Relaxed structures: InAs0.875P0.125/In0.375Ga0.625As on InP(001)

Each layer is strained to the substrate's lattice, and an alloy is one quasirandom cell.

A superlattice of the two layers (As45Ga15In33P3), relaxed in r2SCAN:
96
Lattice="8.3226 0 0 0 8.3226 0 0 0 35.9968" pbc="T T T"
In 4.164 8.264 0.739
In 8.322 8.27 0.738
In 4.205 4.216 0.825
In 8.281 4.207 0.784
As 2.07 4.185 2.328
P 6.255 4.185 2.332
As 2.08 8.295 2.313
As 6.244 8.296 2.316
In 6.25 2.117 3.832
In 2.075 2.076 3.871
In 2.076 6.243 3.916
In 6.248 6.203 3.874
As 4.173 2.083 5.427
As 8.313 2.082 5.449
As 4.173 6.236 5.456
As 8.312 6.238 5.467
In 4.168 0.005 7.013
In 0 4.162 7.037
In 4.162 4.154 7.02
In 8.317 8.319 7.032
As 2.089 4.17 8.602
As 6.235 4.17 8.602
As 2.088 8.311 8.601
As 6.235 8.311 8.601
In 2.08 2.083 10.158
In 6.242 2.078 10.15
In 2.122 6.237 10.204
In 6.202 6.242 10.196
As 4.166 2.081 11.719
As 8.317 2.088 11.727
P 4.168 6.239 11.728
As 8.318 6.233 11.737
In 4.162 8.286 13.245
In 8.322 0.006 13.291
In 4.201 4.195 13.252
In 8.279 4.155 13.322
As 2.094 0.01 14.845
As 6.228 0.01 14.846
As 2.107 4.151 14.809
P 6.212 4.152 14.809
In 6.22 6.185 16.33
In 2.113 2.098 16.423
In 6.206 2.139 16.378
In 2.099 6.225 16.373
As 8.309 6.154 17.881
As 4.173 2.079 18.049
As 8.309 2.183 17.95
As 4.172 6.238 17.956
Ga 8.321 4.207 19.345
Ga 4.162 4.203 19.352
Ga 4.17 8.273 19.366
In 8.311 8.298 19.383
As 2.082 4.253 20.708
As 6.239 4.253 20.712
As 2.192 8.224 20.818
As 6.127 8.225 20.838
In 2.123 2.114 22.229
In 6.199 2.117 22.237
Ga 2.117 6.2 22.22
Ga 6.205 6.198 22.227
As 0.001 6.235 23.544
As 0.002 2.073 23.718
As 4.159 6.132 23.665
As 4.159 2.187 23.844
In 0.001 4.2 25.203
Ga 4.16 4.2 25.215
In 0.001 8.272 25.208
In 4.161 8.28 25.213
As 2.184 4.18 26.678
As 6.138 4.18 26.678
As 2.081 8.316 26.793
As 6.242 8.316 26.792
Ga 2.117 2.122 28.09
Ga 6.206 2.121 28.092
Ga 2.116 6.213 28.081
Ga 6.207 6.214 28.082
As 0.001 2.197 29.41
As 0.001 6.14 29.36
As 4.16 2.084 29.528
As 4.16 6.242 29.476
Ga 0 4.202 30.845
In 0.004 8.301 30.836
Ga 4.162 4.197 30.867
Ga 4.158 8.287 30.876
As 2.078 4.249 32.221
As 6.246 4.25 32.219
As 2.169 8.234 32.317
As 6.155 8.234 32.299
In 2.1 2.111 33.745
In 6.223 2.102 33.731
Ga 2.091 6.21 33.721
Ga 6.233 6.22 33.708
As 4.169 6.204 35.103
As 8.316 6.225 35.077
As 4.169 2.108 35.31
As 8.316 2.091 35.266
